Crystal record: AuGa2PSe2 (I-4m2)

AuGa2PSe2 was modelled from AgIn2PSe2 (I-4m2; itself a constructed crystal) by replacing In by Ga, then replacing Ag by Au.

Method
We optimised the atoms and lattice with plane-wave r2SCAN in VASP, keeping the symmetry. We then ran the hybrid HSE06 (VASP) on the result. For comparison we relaxed it with PBEsol (VASP) and the machine-learned potential PET-OMAD-S.

Computing times, on virtual CPUs of a shared AMD EPYC server
Method | k-points | One run
r2SCAN (VASP) | 7×7×7 | not given
PBEsol (VASP) | 7×7×7 | not given
MS2 (GPAW) | 7×7×7 | 13 min on 4 CPUs
TASK (VASP) | 7×7×7 | not given
HSE06 (VASP) | 4×4×4 | not given
HSEsol (VASP) | 4×4×4 | not given
PET-OMAD-S | n/a | under 1 s on 1 CPU
One run is the wall time to compute the 6-atom cell from scratch, at fixed geometry with those k-points, plus any analysis of its bands, orbitals and charges, which differs between methods.

A machine-learned potential finds that this structure, once disturbed, distorts and gains at least 11 meV per atom. The formation energy's elemental references include orthorhombic P. Optical values are for the mean permittivity over polarisations, from direct transitions, broadened by 0.1 eV or more, and lack excitons, local fields and phonons. They have a k-mesh of their own (12×12×12), which can leave them a few per cent off. For HSE06 they come from the transitions of r2SCAN, all moved by the difference between the direct gaps, which can jump by a few tenths of an eV where that gap changes its k-point or its bands. The onset of absorption is not the band gap. In tests on known crystals, it was typically 23% too low in PBEsol and 8% too low in r2SCAN, but 9% too high with the hybrid HSE06. In tests on known crystals, the index and extinction at 193 nm were typically 0.1 off, and at times 0.6. A method whose gap is too narrow can find absorption in a crystal that is really transparent at that wavelength.

Structure
Tetragonal, I-4m2 (No. 119), with a = 3.926 Å, c = 17.964 Å
P 2c (0, 1/2, 1/4)
Se 4f (1/2, 0, 0.0949)
Au 2a (0, 0, 0)
Ga 4e (0, 0, 0.3242)

Ga has 2 P at 2.37 and 2 Se at 2.44 Å; Au has 4 Se at 2.60 Å.

Properties
Property | r2SCAN | HSE06 | PBEsol | PET-OMAD-S
Band gap (eV) | 0.03 | 0.62 | 0.00 | n/a
Formation energy (eV/atom) | −0.402 | n/a | −0.301 | −0.309
Volume per atom (Å³) | 23.07 | n/a | 22.80 | 22.76
Onset of strong absorption (10 per μm), in eV | 1.48 | 1.85 | n/a | n/a
Reflectance at 589 nm (%) | 29.5 | 29.5 | 32.8 | n/a
Refractive index at 589 nm | 3.24 | 3.21 | 3.47 | n/a
Extinction coefficient at 193 nm | 2.15 | 1.92 | 2.61 | n/a
Bulk modulus (GPa) | n/a | n/a | n/a | 70
Highest TO phonon at Γ (cm⁻¹) | n/a | n/a | 344 | 342

The r2SCAN gap is so narrow that the bands may be crossed or inverted.

Stability
At 0 K, PBEsol finds a vibration that is very soft or unstable.